Relaxed surfaces of BaPb3S4 (Pm-3m)

Miller indices refer to the conventional cell with roughly a = 6.1 Å. A slab's termination, or an adsorbate's site, needn't be the most stable one. Unless it was free, the lattice is the bulk crystal's, which may come from another functional.

A (100) slab (3 Ba, 9 Pb and 12 S atoms), relaxed in r2SCAN+rVV10 with the first 8 atoms held:
24
Lattice="6.0602 0 0 0 6.0602 0 0 0 30.9505" pbc="T T F"
S 0 0 13.96
Pb 3.03 0 13.96
Pb 0 3.03 13.96
S 3.03 3.03 13.96
Ba 0 0 16.99
S 3.03 0 16.99
S 0 3.03 16.99
Pb 3.03 3.03 16.99
S 0 0 7.819
Pb 3.03 0 7.985
Pb 0 3.03 7.985
S 3.03 3.03 8.078
Ba 0 0 10.846
S 3.03 0 10.781
S 0 3.03 10.781
Pb 3.03 3.03 10.792
Pb 3.03 0 20.121
Pb 0 3.03 20.121
S 0 0 20.162
S 3.03 3.03 20.159
S 3.03 0 22.938
S 0 3.03 22.938
Pb 3.03 3.03 22.861
Ba 0 0 23.2

A (110) slab (3 Ba, 9 Pb and 12 S atoms), relaxed in r2SCAN+rVV10 with the first 12 atoms held:
24
Lattice="6.0602 0 0 0 8.5704 0 0 0 28.6556" pbc="T T F"
S 0 2.143 12.185
Pb 3.03 2.143 12.185
S 0 6.428 12.185
Pb 3.03 6.428 12.185
Ba 0 0 14.328
S 3.03 0 14.328
Pb 0 4.285 14.328
S 3.03 4.285 14.328
S 0 2.143 16.47
Pb 3.03 2.143 16.47
S 0 6.428 16.47
Pb 3.03 6.428 16.47
S 0 1.971 8.069
Pb 3.03 2.029 8.237
Ba 0 4.362 9.914
S 3.03 4.099 10.035
S 3.03 0.104 10.146
Pb 0 0.26 10.112
S 3.03 0.104 18.51
Pb 0 0.26 18.544
S 3.03 4.099 18.62
Ba 0 4.362 18.742
Pb 3.03 2.029 20.419
S 0 1.971 20.587

A (310) slab (6 Ba, 18 Pb and 24 S atoms), relaxed in r2SCAN+rVV10 with the first 20 atoms held:
48
Lattice="6.0602 0 0 0 19.164 0 0 0 27.2984" pbc="T T F"
S 0 8.624 11.733
Pb 3.03 8.624 11.733
S 0 18.206 11.733
Pb 3.03 18.206 11.733
Pb 0 5.749 12.691
S 3.03 5.749 12.691
Ba 0 15.331 12.691
S 3.03 15.331 12.691
S 0 2.875 13.649
Pb 3.03 2.875 13.649
S 0 12.457 13.649
Pb 3.03 12.457 13.649
Pb 0 0 14.607
S 3.03 0 14.607
Ba 0 9.582 14.607
S 3.03 9.582 14.607
S 0 6.707 15.566
Pb 3.03 6.707 15.566
S 0 16.289 15.566
Pb 3.03 16.289 15.566
S 0 0.525 7.923
Pb 3.03 0.573 8.087
Ba 0 7.804 8.882
S 3.03 7.646 9.072
S 3.03 17.232 9.109
Pb 0 17.29 9.051
S 0 14.149 9.879
S 0 5.043 9.982
Pb 3.03 5.065 10.011
Pb 3.03 14.313 10.076
S 3.03 1.708 10.581
Ba 0 1.984 10.592
S 3.03 11.565 11.049
Pb 0 11.687 10.988
S 3.03 3.678 16.313
Ba 0 3.811 16.581
S 3.03 13.579 16.622
Pb 0 13.528 16.711
Pb 3.03 0.923 17.157
S 0 0.889 17.29
Pb 3.03 10.295 17.35
S 0 10.28 17.61
S 3.03 7.694 18.124
Pb 0 7.74 18.184
S 3.03 17.094 18.339
Ba 0 17.25 18.517
S 0 14.31 19.232
Pb 3.03 14.47 19.151

A (210) slab (4 Ba, 12 Pb and 16 S atoms), relaxed in r2SCAN+rVV10 with the first 16 atoms held:
32
Lattice="6.0602 0 0 0 13.551 0 0 0 25.2857" pbc="T T F"
S 0 5.42 10.61
Pb 3.03 5.42 10.61
Pb 0 12.196 10.61
S 3.03 12.196 10.61
Ba 0 2.71 11.965
S 3.03 2.71 11.965
S 0 9.486 11.965
Pb 3.03 9.486 11.965
S 0 0 13.32
Pb 3.03 0 13.32
Pb 0 6.775 13.32
S 3.03 6.775 13.32
S 0 4.065 14.675
Pb 3.03 4.065 14.675
Ba 0 10.841 14.675
S 3.03 10.841 14.675
Pb 0 4.041 8.173
S 3.03 4.117 8.22
Pb 3.03 10.911 8.237
S 0 11.057 8.179
S 0 1.596 9.102
Ba 0 8.212 9.144
Pb 3.03 1.629 9.329
S 3.03 8.373 9.339
Pb 0 1.122 15.899
S 3.03 1.186 15.876
S 0 7.908 15.872
Pb 3.03 7.851 15.868
Pb 3.03 12.292 17.057
S 3.03 5.384 17.158
S 0 12.412 17.287
Ba 0 5.329 17.358
